Relaxed structures: amorphous SiO2/HfO2 with an oxide layer of 75% Ti and 25% Po

Each slab has the added oxide between SiO2 below and HfO2 above. Learned potentials melted, quenched and relaxed it. DFT then relaxed only its middle, for up to 12 steps.

A slab (Hf24O112Po2Si24Ti6), relaxed in r2SCAN:
168
Lattice="10.5 0 0 0 10.5 0 0 0 29" pbc="T T F"
O 7.79 6.24 5.229
O 10.41 6.859 5.219
O 4.939 6.402 5.281
O 6.233 4.165 5.454
O 9.533 4.225 5.559
O 2.525 7.428 5.604
O 0.733 9.463 5.59
O 2.498 0.951 5.769
Si 6.339 5.727 5.784
Si 9.263 5.832 5.812
O 10.414 1.648 5.875
O 7.831 2.153 5.851
Si 0.988 7.881 5.939
O 5.089 1.95 6.013
Si 1.001 0.464 6.217
Si 6.422 2.822 6.322
Si 9.294 2.764 6.285
Si 3.802 6.824 6.396
Si 3.625 1.691 6.681
O 2.949 3.075 7.167
O 3.467 5.588 7.429
O 6.349 5.993 7.391
O 9.305 6.053 7.436
O 4.55 7.909 7.361
O 0.857 7.606 7.542
O 0.977 0.293 7.823
O 1.061 4.887 7.779
O 3.947 0.714 7.914
O 9.174 3.035 7.909
O 6.599 3.22 7.909
O 7.126 8.416 7.866
Si 2.572 4.368 8.041
Si 5.906 7.375 8.096
Si 0.24 6.236 8.172
O 9.079 9.995 8.554
O 6.504 0.295 8.659
Si 7.905 3.385 8.886
Si 7.565 9.588 8.885
Si 0.054 10.407 9.086
Si 5.01 0.711 9.224
O 2.755 3.998 9.615
O 7.926 4.857 9.579
O 0.033 6.428 9.725
O 5.589 7.147 9.651
O 0.751 9.175 9.874
O 10.388 1.12 10.133
O 7.86 2.315 10.088
O 4.399 10.098 10.235
O 5.309 1.987 10.257
O 7.418 8.935 10.395
Si 6.365 7.784 10.898
Si 6.635 2.404 11.167
Si 2.344 3.857 11.202
Si 7.792 5.119 11.178
Si 0.16 6.104 11.287
Si 1.181 8.937 11.411
O 1.531 2.476 11.543
O 1.386 5.133 11.535
O 7.172 6.576 11.616
O 2.746 8.58 11.55
Si 0.356 1.356 11.676
O 6.8 3.958 11.726
O 9.307 5.325 11.745
Si 4.129 9.427 11.689
O 0.319 7.618 11.963
O 5.36 8.398 11.972
O 3.582 3.982 12.208
O 0.886 10.354 12.167
O 6.931 1.444 12.425
O 9.718 1.757 12.735
O 4.072 10.386 12.981
Po 8.485 7.773 13.743
Ti 8.163 1.318 13.805
O 4.75 5.992 13.906
O 9.071 9.899 13.874
Po 3.397 4.613 14.24
O 1.472 6.027 14.31
O 9.172 5.717 14.359
O 1.855 9.458 14.52
O 4.897 3.277 14.729
Ti 3.58 9.874 14.699
O 8.158 2.887 14.875
O 7.005 7.921 14.929
Ti 0.132 9.677 14.945
O 6.926 0.59 14.983
Si 0.128 6.152 15.088
O 10.122 7.799 15.211
O 4.337 8.472 15.354
Hf 5.598 1.813 15.721
Hf 5.401 6.804 15.67
Ti 8.516 4.412 15.853
O 3.94 0.676 16.01
O 7.029 5.388 16.07
O 0.026 0.332 16.164
O 10.373 5.207 16.389
O 3.827 5.647 16.38
O 5.929 1.934 17.631
O 5.821 7.16 17.636
O 8.47 3.997 17.672
O 1.841 1.463 17.948
O 1.742 6.676 17.931
O 1.907 9.447 17.907
O 8.897 1.454 17.977
O 1.95 4.278 18.014
O 8.844 9.444 18.026
O 5.417 9.827 18.042
Hf 3.495 0.217 18.145
O 9.004 6.513 18.132
O 5.283 4.57 18.198
Ti 3.433 5.431 18.193
Hf 0.116 0.323 18.281
Hf 7.102 5.609 18.29
Hf 7.248 0.303 18.392
Ti 0.255 5.67 18.391
O 3.803 1.744 19.441
Hf 1.931 2.865 19.439
Hf 8.868 2.879 19.439
O 3.742 6.964 19.356
Hf 1.927 8.108 19.433
Hf 5.428 8.228 19.389
Hf 5.426 3.01 19.464
Hf 8.916 8.067 19.495
O 0.132 1.794 19.745
O 7.135 1.731 19.818
O 0.049 4.325 19.758
O 0.207 6.976 19.801
O 7.097 7.018 19.771
O 3.587 4.234 19.934
O 7.213 4.282 19.909
O 0.179 9.504 19.892
O 3.611 9.488 19.873
O 7.154 9.512 19.949
O 1.898 3.122 21.573
O 5.396 3.121 21.573
O 8.897 3.122 21.574
O 1.895 8.372 21.575
O 5.397 8.372 21.576
O 8.897 8.372 21.576
O 1.898 0.397 21.769
O 5.4 0.396 21.769
O 8.897 0.396 21.774
O 1.901 5.647 21.766
O 5.397 5.647 21.77
O 8.898 5.645 21.773
Hf 0.149 4.533 22.057
Hf 3.648 4.533 22.058
Hf 7.146 4.534 22.058
Hf 0.148 9.782 22.061
Hf 3.648 9.784 22.058
Hf 7.147 9.783 22.063
Hf 1.899 1.869 23.156
Hf 5.398 1.868 23.157
Hf 8.898 1.868 23.158
Hf 1.899 7.117 23.157
Hf 5.397 7.118 23.159
Hf 8.899 7.118 23.159
O 0.148 3.159 23.527
O 3.648 3.161 23.529
O 7.144 3.16 23.529
O 0.148 8.408 23.531
O 3.644 8.411 23.528
O 7.147 8.41 23.534
O 0.148 0.72 23.584
O 3.649 0.721 23.583
O 7.147 0.721 23.588
O 0.151 5.968 23.582
O 3.649 5.97 23.585
O 7.146 5.971 23.583

A slab (Hf24O112Po2Si24Ti6), relaxed in r2SCAN:
168
Lattice="10.5 0 0 0 10.5 0 0 0 29" pbc="T T F"
O 7.074 5.351 5.202
O 8.519 3.264 5.273
O 4.987 6.878 5.362
O 9.658 9.838 5.394
O 0.181 1.954 5.542
O 5.812 2.971 5.641
O 0.359 4.674 5.554
O 2.232 6.563 5.632
O 10.15 7.222 5.565
O 7.643 7.976 5.643
O 3.707 4.437 5.677
Si 7.146 3.866 5.871
Si 6.57 6.749 5.853
Si 9.993 3.36 5.965
Si 3.713 6.039 6.025
Si 0.732 6.16 6.134
Si 9.18 8.419 6.07
Si 0.029 0.477 6.193
O 3.584 1.677 6.285
Si 4.358 3.107 6.374
O 1.559 10.446 6.402
Si 2.772 0.63 7.244
O 6.54 6.491 7.441
O 7.267 3.893 7.495
O 9.779 0.637 7.638
O 9.819 3.483 7.576
O 3.912 6.239 7.629
O 9.44 8.628 7.689
O 0.684 6.24 7.764
O 3.672 9.899 7.845
O 4.418 3.445 7.944
O 2.139 1.494 8.472
Si 8.556 4.02 8.45
Si 5.299 6.483 8.453
Si 9.726 9.904 8.714
O 8.817 5.601 8.773
Si 10.268 6.231 9.109
O 5.186 7.948 9.07
Si 4.216 9.234 9.183
Si 4.415 3.914 9.473
O 5.383 5.264 9.56
O 0.57 10.22 9.626
O 8.42 10.065 9.653
Si 1.389 1.143 9.882
O 8.461 3.271 9.889
O 2.922 4.333 9.888
O 9.969 7.564 10.008
O 5.142 10.267 10
O 2.916 8.842 10.064
O 0.565 5.306 10.164
O 0.295 2.234 10.359
O 4.81 2.708 10.484
Si 1.997 5.169 10.893
O 2.581 1.221 10.993
Si 9.397 2.634 11.078
O 2.75 6.57 11.223
Si 8.346 10.251 11.267
Si 3.098 8.117 11.505
O 8.658 1.285 11.634
Si 3.946 1.876 11.621
Si 9.459 7.597 11.579
Si 5.381 9.896 11.572
O 8.203 6.658 11.893
O 4.655 8.468 11.923
O 9.355 9.178 11.912
O 6.935 9.789 11.877
O 1.717 4.324 12.233
O 4.757 0.657 12.331
O 9.546 3.51 12.447
O 0.184 7.115 12.545
O 2.164 8.774 12.639
Po 6.45 5.677 12.783
O 3.795 2.866 12.875
O 6.94 3.82 13.25
O 4.322 5.917 13.405
Si 1.065 8.058 13.593
Po 0.396 4.804 13.716
O 0.121 9.007 14.408
Hf 8.305 2.826 14.473
O 1.774 6.901 14.49
Ti 3.171 2.762 14.575
O 8.655 0.935 14.727
O 2.019 1.46 14.714
O 6.924 6.231 14.675
O 2.164 4.357 14.855
Ti 3.39 5.974 14.855
O 10.074 3.516 15.024
O 4.577 4.709 15.789
O 3.761 9.77 15.77
Hf 9.574 10.052 15.756
O 4.426 7.176 15.887
O 4.133 2.152 16.019
O 7.555 3.427 16.164
Ti 5.92 6.043 16.204
O 8.128 8.784 16.228
Ti 2.642 0.509 16.281
O 0.953 10.203 16.686
Hf 4.422 8.671 17.422
Hf 4.164 3.595 17.548
O 6.267 7.349 17.475
O 9.035 0.072 17.718
O 2.359 2.362 17.722
O 2.5 7.757 17.72
O 6.093 4.842 17.83
O 9.773 2.622 17.903
O 2.653 4.916 17.9
O 9.751 5.17 17.935
Hf 8.118 3.848 18.035
O 9.986 8.156 17.981
Ti 7.884 9.02 17.995
O 6.116 9.906 17.974
O 3.025 10.229 18.061
Ti 1.132 8.902 18.321
Hf 0.895 3.745 18.379
O 4.67 2.247 18.944
O 7.662 2.273 19.208
Hf 9.574 1.168 19.349
O 4.483 7.594 19.266
O 7.902 7.606 19.343
Hf 6.138 0.85 19.443
Hf 2.732 1.164 19.44
Hf 6.145 6.311 19.388
Hf 2.767 6.412 19.38
Hf 9.737 6.608 19.386
O 0.897 10.33 19.665
O 0.923 2.347 19.802
O 7.907 5.087 19.806
O 1.076 7.62 19.765
O 0.952 5.111 19.884
O 4.429 5.119 19.882
O 7.946 10.306 19.906
O 4.405 10.471 20.027
O 2.677 1.011 21.527
O 6.182 1.008 21.527
O 9.679 1.011 21.53
O 2.676 6.262 21.529
O 6.181 6.258 21.524
O 9.682 6.259 21.524
O 2.68 3.732 21.724
O 6.18 3.73 21.717
O 9.681 3.731 21.726
O 2.679 8.983 21.726
O 6.181 8.98 21.72
O 9.679 8.982 21.721
Hf 0.93 4.847 22.012
Hf 4.43 4.846 22.008
Hf 7.931 4.845 22.007
Hf 0.928 10.098 22.013
Hf 4.431 10.095 22.009
Hf 7.93 10.097 22.011
Hf 2.68 2.259 23.113
Hf 6.18 2.26 23.11
Hf 9.679 2.26 23.116
Hf 2.679 7.51 23.114
Hf 6.18 7.508 23.11
Hf 9.679 7.509 23.11
O 0.929 0.965 23.488
O 4.429 0.963 23.482
O 7.93 0.965 23.486
O 0.93 3.408 23.54
O 4.431 3.405 23.535
O 7.926 3.408 23.537
O 0.928 6.215 23.487
O 4.432 6.212 23.483
O 7.931 6.214 23.48
O 0.927 8.657 23.538
O 4.431 8.654 23.537
O 7.929 8.656 23.537

A slab (Hf24O112Po2Si24Ti6), relaxed in r2SCAN:
168
Lattice="10.5 0 0 0 10.5 0 0 0 29" pbc="T T F"
O 1.726 0.815 5.244
O 8.563 4.352 5.297
O 4.494 1.259 5.442
O 8.873 7.211 5.377
O 9.904 9.843 5.365
O 7.326 1.817 5.567
O 9.898 2.016 5.602
O 2.766 3.223 5.625
O 5.592 3.574 5.849
Si 0.227 0.651 5.906
Si 2.967 1.622 5.936
O 6.58 5.995 5.906
Si 8.563 2.838 5.983
Si 8.208 5.837 5.953
Si 5.797 2.002 6.11
O 1.761 5.754 6.129
Si 9.53 8.482 6.192
Si 2.728 4.519 6.578
Si 5.654 4.928 6.714
O 0.451 7.987 6.746
O 4.114 5.325 6.84
Si 1.43 6.865 7.28
O 8.553 8.902 7.406
O 0.432 0.506 7.521
O 2.876 1.287 7.53
O 8.64 5.703 7.524
O 8.455 3.114 7.597
O 5.712 1.647 7.681
O 2.737 7.598 7.911
O 2.188 3.916 7.994
O 6.353 4.644 8.161
Si 7.969 4.474 8.371
Si 1.719 0.686 8.505
O 0.811 6.047 8.533
O 6.681 10.021 8.823
Si 8.082 9.222 8.903
Si 5.977 0.979 9.105
O 5.177 7.057 9.101
O 1.052 1.938 9.246
Si 3.551 7.059 9.23
Si 1.7 4.839 9.252
O 7.672 7.824 9.639
O 3.072 5.582 9.726
O 2.302 10.257 9.672
O 8.653 4.515 9.79
O 6.82 2.104 9.947
O 4.63 0.805 9.979
O 9.036 10.068 9.984
Si 6.309 7.242 10.268
O 3.198 7.997 10.479
O 1.113 4.008 10.551
Si 3.285 0.463 10.808
Si 1.044 2.357 10.767
O 6.737 5.818 10.952
Si 8.125 5 11.222
O 10.255 1.613 11.422
O 2.465 1.762 11.399
O 5.631 8.146 11.44
Si 9.218 0.301 11.489
Si 7.006 2.29 11.555
Si 4.058 8.382 11.784
O 7.785 0.961 11.986
O 7.817 3.624 11.995
O 9.281 5.793 11.977
O 3.697 9.951 12.003
O 5.566 2.607 12.29
O 9.618 9.825 12.69
O 1.002 6.665 13.022
O 3.607 7.363 12.968
Po 4.936 4.307 13.25
Si 10.267 5.628 13.255
O 0.2 4.121 13.662
O 6.398 5.623 13.66
Si 2.222 7.407 13.853
O 1.991 8.943 14.239
O 7.357 9.265 14.191
O 9.368 6.173 14.537
Ti 9.195 9.745 14.579
O 8.303 2.433 14.93
O 0.121 0.545 14.967
O 5.118 3.412 14.956
Ti 7.547 6.021 15.071
O 2.314 6.479 15.193
O 10.102 8.437 15.409
O 5.955 0.841 15.55
Po 10.258 2.894 15.46
Ti 6.618 2.459 15.714
Ti 6.449 9.514 15.698
Ti 1.481 10.01 15.729
O 4.881 8.454 15.948
O 2.917 0.605 16.008
O 7.355 4.57 16.052
O 7.395 7.5 16.105
Hf 0.442 6.726 16.222
O 8.325 10.334 16.228
O 10.012 4.673 16.525
O 1.648 8.317 16.879
Hf 3.575 7.681 17.201
O 1.095 0.177 17.543
O 4.461 5.749 17.508
O 9.492 2.338 17.569
O 6.989 2.449 17.604
O 4.252 2.546 17.669
O 1.755 2.744 17.674
O 1.819 5.857 17.682
Ti 2.992 0.938 17.83
O 6.651 9.539 17.811
Hf 8.302 4.181 17.971
O 9.837 6.83 17.97
Hf 7.993 7.87 18.027
Hf 3.161 4.235 18.102
O 3.625 9.622 18.086
Hf 8.369 0.609 18.17
O 7.327 5.96 18.184
O 9.304 9.278 18.576
O 4.503 7.644 19.143
Hf 0.451 2.517 19.215
Hf 0.661 9.705 19.245
Hf 5.619 2.476 19.283
O 9.829 4.323 19.304
Hf 0.626 5.978 19.314
Hf 5.647 5.958 19.28
Hf 5.315 9.559 19.351
O 4.444 0.874 19.497
O 9.806 0.893 19.595
O 4.515 4.252 19.608
O 7.009 0.818 19.711
O 1.855 0.89 19.746
O 7.077 4.063 19.698
O 1.853 4.306 19.76
O 1.449 7.833 19.753
O 6.973 7.848 19.786
O 0.598 2.552 21.404
O 5.848 2.553 21.41
O 0.596 6.054 21.406
O 5.845 6.055 21.411
O 0.595 9.552 21.405
O 5.844 9.553 21.411
O 3.126 2.553 21.604
O 8.375 2.554 21.608
O 3.124 6.053 21.605
O 8.373 6.056 21.608
O 3.123 9.554 21.605
O 8.372 9.554 21.608
Hf 2.012 0.804 21.888
Hf 7.261 0.804 21.896
Hf 2.013 4.302 21.889
Hf 7.263 4.304 21.895
Hf 2.011 7.803 21.889
Hf 7.259 7.805 21.898
Hf 4.598 2.552 22.995
Hf 9.85 2.553 22.992
Hf 4.596 6.052 22.995
Hf 9.849 6.054 22.992
Hf 4.595 9.553 22.995
Hf 9.848 9.553 22.992
O 0.643 0.804 23.36
O 3.451 0.804 23.418
O 5.892 0.803 23.368
O 8.703 0.804 23.421
O 0.644 4.301 23.36
O 3.452 4.303 23.419
O 5.893 4.303 23.365
O 8.705 4.306 23.42
O 0.644 7.804 23.363
O 3.451 7.803 23.417
O 5.891 7.803 23.37
O 8.704 7.805 23.421

A slab (Hf24O112Po2Si24Ti6), relaxed in r2SCAN:
168
Lattice="10.5 0 0 0 10.5 0 0 0 29" pbc="T T F"
O 0.976 9.902 5.25
O 9.453 1.031 5.258
O 2.692 1.472 5.27
O 3.424 9.337 5.443
O 3.265 4.152 5.493
O 4.354 6.725 5.516
O 9.105 8.671 5.457
O 8.498 3.562 5.64
Si 9.963 10.041 5.769
O 0.69 3.065 5.888
O 5.934 4.643 5.928
Si 2.359 10.477 5.865
Si 2.338 2.895 6.021
O 8.193 6.123 5.984
Si 9.647 2.476 6.053
Si 4.397 5.188 6.131
Si 4.208 8.184 6.263
Si 7.524 4.675 6.368
O 5.645 8.907 6.542
Si 8.807 7.499 6.59
O 9.979 10.101 7.392
O 2.252 0.192 7.497
O 10.143 7.243 7.453
O 9.347 2.107 7.616
O 2.799 2.696 7.577
O 3.351 7.867 7.616
O 7.481 0.161 7.743
O 3.961 5.355 7.699
O 7.769 8.031 7.697
Si 6.704 9.219 7.727
O 7.533 4.379 7.954
Si 9.003 0.622 8.173
Si 2.952 1.328 8.442
Si 3.072 6.487 8.452
O 1.5 6.109 8.585
O 4.458 0.77 8.706
Si 0.081 6.856 8.962
O 5.949 9.148 9.142
Si 7.158 4.428 9.532
O 9.473 0.336 9.712
O 10.346 8.249 9.785
Si 4.976 10.222 9.832
O 2.216 1.491 9.859
O 5.786 3.605 9.857
O 9.819 5.773 9.89
O 3.637 6.716 9.922
O 0.607 3.527 10.043
O 6.9 5.927 10.153
O 8.39 3.699 10.3
O 3.697 9.414 10.397
O 3.241 3.767 10.635
Si 9.946 9.567 10.646
Si 1.905 2.84 10.699
Si 9.844 4.339 10.675
O 5.797 0.433 11.033
Si 3.787 7.909 10.99
Si 4.78 3.791 11.128
O 5.295 7.719 11.525
Si 6.172 6.356 11.557
O 0.737 9.712 11.633
O 8.687 9.55 11.718
O 5.135 5.152 11.913
O 2.582 7.761 12.031
O 1.646 2.436 12.243
O 5.026 2.62 12.216
O 10.012 4.299 12.283
Si 5.544 1.132 12.461
O 7.22 6.605 12.747
Si 1.374 8.625 12.675
O 0.24 7.52 13.108
Ti 8.486 10.466 13.266
O 4.481 0.335 13.375
O 6.91 1.104 13.404
O 9.719 1.214 13.529
Po 0.407 2.955 13.724
O 1.914 9.336 13.99
O 5.632 8.419 14.248
Ti 7.245 7.58 14.292
Si 0.077 6.603 14.436
O 1.179 5.399 14.548
O 8.361 9.101 14.476
O 9.03 6.157 14.62
O 1.914 1.67 14.702
Ti 4.828 9.899 14.872
O 7.409 3.551 15.033
O 4.778 2.626 15.43
Ti 6.46 2.12 15.474
O 0.359 7.491 15.808
O 6.117 0.229 15.901
O 6.86 6.778 15.872
O 3.105 7.385 15.932
Hf 1.901 8.947 15.927
Ti 2.99 1.914 16.031
O 3.43 10.409 15.977
Hf 8.242 5.013 16.121
Hf 2.39 5.575 16.265
O 2.104 3.535 16.373
O 9.827 3.886 16.479
O 0.041 9.899 16.541
Ti 9.306 8.485 17.09
O 7.024 2.181 17.456
O 4.003 4.985 17.475
O 8.96 6.578 17.531
O 7.571 8.92 17.466
O 6.789 5.096 17.604
O 1.906 1.545 17.735
O 4.548 1.836 17.851
Hf 0.623 3.371 17.919
Hf 6.382 7.192 17.914
O 5.079 8.796 17.858
O 1.393 5.445 17.975
O 2.173 9.127 17.986
Hf 5.875 0.135 18.083
Hf 5.527 3.673 18.209
Hf 0.586 10.414 18.447
O 9.973 1.65 18.556
O 9.91 8.789 18.744
O 9.437 4.138 19.149
O 4.598 6.831 19.236
Hf 8.192 2.163 19.336
Hf 3.215 1.781 19.432
Hf 3.058 5.383 19.36
Hf 3.525 8.62 19.378
O 4.396 0.038 19.551
O 7.157 0.461 19.609
Po 9.307 6.146 19.565
O 1.762 3.521 19.733
O 4.242 3.644 19.709
O 7.375 6.913 19.698
O 6.857 3.529 19.827
O 2.092 7.138 19.916
O 1.816 0.27 19.97
O 3.106 1.896 21.506
O 8.356 1.896 21.508
O 3.105 5.39 21.504
O 8.355 5.392 21.509
O 3.104 8.895 21.501
O 8.353 8.893 21.507
O 0.578 1.899 21.702
O 5.827 1.891 21.696
O 0.576 5.394 21.7
O 5.827 5.388 21.701
O 0.576 8.895 21.702
O 5.826 8.89 21.698
Hf 1.692 0.146 21.988
Hf 6.943 0.141 21.988
Hf 1.695 3.647 21.99
Hf 6.945 3.64 21.989
Hf 1.69 7.144 21.985
Hf 6.941 7.14 21.989
Hf 4.36 1.89 23.089
Hf 9.608 1.895 23.093
Hf 4.356 5.388 23.09
Hf 9.608 5.393 23.093
Hf 4.354 8.889 23.087
Hf 9.605 8.893 23.092
O 0.253 0.145 23.513
O 3.062 0.141 23.461
O 5.504 0.14 23.511
O 8.311 0.144 23.464
O 0.256 3.646 23.518
O 3.064 3.644 23.465
O 5.506 3.637 23.515
O 8.314 3.644 23.465
O 0.252 7.142 23.515
O 3.06 7.145 23.457
O 5.501 7.138 23.513
O 8.31 7.147 23.464

A slab (Hf24O112Po2Si24Ti6), relaxed in r2SCAN:
168
Lattice="10.5 0 0 0 10.5 0 0 0 29" pbc="T T F"
O 9.097 1.572 5.165
O 8.231 4.339 5.253
O 7.171 6.848 5.255
O 8.261 9.441 5.311
O 0.413 10.182 5.554
Si 9.341 0.075 5.816
O 5.529 4.785 5.925
Si 7.1 5.345 5.935
Si 7.196 8.347 5.943
O 3.192 10.084 5.906
Si 8.939 3.014 5.957
O 5.653 8.899 5.96
O 5.599 0.946 6.139
O 2.897 3.779 6.378
O 10.487 3.394 6.468
Si 4.717 10.113 6.526
Si 1.708 10.411 6.538
O 1.726 1.472 6.976
O 7.702 2.66 6.98
Si 1.526 3.075 7.042
Si 4.393 4.19 6.984
Si 6.295 1.896 7.277
O 9.164 0.213 7.434
O 7.541 5.536 7.495
O 7.702 8.119 7.472
O 5.116 2.912 7.679
O 1.435 9.415 7.794
O 4.487 10.1 8.135
O 4.138 5.215 8.216
Si 7.386 6.855 8.439
O 6.744 0.899 8.469
O 1.603 3.578 8.575
Si 8.28 0.438 8.754
O 3.124 7.522 8.805
O 5.848 6.997 8.938
Si 2.031 8.704 9.131
O 0.292 5.682 9.246
Si 4.323 6.491 9.167
O 9.11 1.673 9.365
O 8.578 6.961 9.484
Si 4.395 10.322 9.743
Si 0.872 4.299 9.845
O 0.667 8.157 9.825
O 4.404 1.423 10.034
Si 10.113 6.921 10.013
O 8.08 9.894 9.995
O 2.891 9.739 10.069
O 10.155 3.572 10.62
O 5.566 9.607 10.624
O 4.252 5.983 10.69
Si 9.124 2.331 10.838
O 2.005 4.653 10.928
Po 5.464 2.894 11.002
O 7.546 2.778 11.149
Si 7.081 9.581 11.276
O 9.893 6.73 11.592
Si 3.158 5.414 11.764
O 7.572 8.138 11.831
O 9.713 1.31 11.917
O 3.925 4.191 12.534
O 7.146 0.087 12.56
O 5.028 1.843 12.584
Si 8.958 7.644 12.563
O 2.636 6.634 12.651
O 1.792 1.206 12.917
O 9.869 8.926 12.941
O 3.508 9.504 13.065
Ti 3.457 0.782 13.241
Hf 0.005 0.252 13.382
O 6.265 5.073 13.483
O 8.529 6.639 13.751
Ti 2.594 8.005 13.91
Si 7.376 0.387 14.182
O 8.948 0.665 14.486
Po 4.93 3.73 14.464
Si 7.436 5.681 14.452
O 1.52 9.516 14.639
O 6.518 1.598 14.846
O 3.858 1.556 14.884
O 6.8 9.597 15.03
O 1.357 6.979 15.108
O 3.874 7.841 15.07
O 8.024 4.42 15.236
O 3.691 5.138 15.362
O 6.639 6.628 15.533
O 0.385 3.494 15.587
O 1.291 1.006 15.902
Hf 1.706 5.2 16.08
Si 1.945 10.038 16.135
Ti 4.997 6.936 16.189
O 9.027 8.594 16.182
Hf 5.235 1.172 16.43
O 10.096 5.791 16.371
Ti 10.46 7.603 16.51
Si 0.9 2.359 16.668
Ti 7.308 9.074 16.749
O 3.486 10.294 16.689
O 5.271 3.117 16.806
Hf 9.153 4.067 16.843
O 5.48 8.478 17.128
O 1.378 8.902 17.144
O 7.025 0.291 17.393
O 1.972 3.341 17.398
O 10.055 1.973 17.504
O 2.003 6.117 17.763
O 4.894 6.088 17.773
O 7.555 4.296 18.1
O 10.221 7.534 18.36
O 4.858 0.993 18.502
O 7.463 7.912 18.456
O 1.838 0.678 18.603
O 10.131 4.375 18.619
Ti 3.41 10.43 18.63
Hf 5.393 4.217 18.706
Hf 5.552 7.71 19.142
O 3.527 8.586 19.127
Hf 1.638 7.725 19.192
O 3.612 4.011 19.303
Hf 10.334 0.905 19.384
Hf 1.677 4.246 19.378
O 8.702 10.114 19.425
Hf 7.015 0.821 19.507
O 8.706 2.113 19.755
Hf 8.954 7.996 19.843
O 6.205 2.735 19.95
Hf 8.514 4.221 19.866
O 5.885 5.922 20.019
O 0.532 9.303 20.037
O 6.011 9.548 20.043
O 0.812 2.556 20.104
O 1.163 6.067 20.14
O 8.834 6.11 20.287
O 2.124 0.784 21.678
O 7.376 0.791 21.685
O 2.126 4.287 21.679
O 7.376 4.281 21.684
O 2.125 7.785 21.683
O 7.375 7.786 21.684
O 4.848 0.787 21.874
O 10.097 0.785 21.873
O 4.848 4.285 21.877
O 10.098 4.287 21.876
O 4.849 7.785 21.878
O 10.097 7.786 21.877
Hf 0.712 2.536 22.16
Hf 5.965 2.536 22.17
Hf 0.713 6.037 22.165
Hf 5.962 6.035 22.167
Hf 0.713 9.536 22.164
Hf 5.962 9.537 22.165
Hf 3.376 0.784 23.263
Hf 8.628 0.785 23.268
Hf 3.376 4.284 23.266
Hf 8.628 4.285 23.269
Hf 3.377 7.784 23.267
Hf 8.627 7.785 23.267
O 2.082 2.536 23.633
O 7.333 2.539 23.647
O 2.082 6.036 23.64
O 7.333 6.037 23.64
O 2.082 9.54 23.638
O 7.333 9.539 23.638
O 4.523 2.533 23.692
O 9.776 2.534 23.689
O 4.524 6.034 23.692
O 9.774 6.035 23.691
O 4.523 9.535 23.689
O 9.774 9.536 23.691
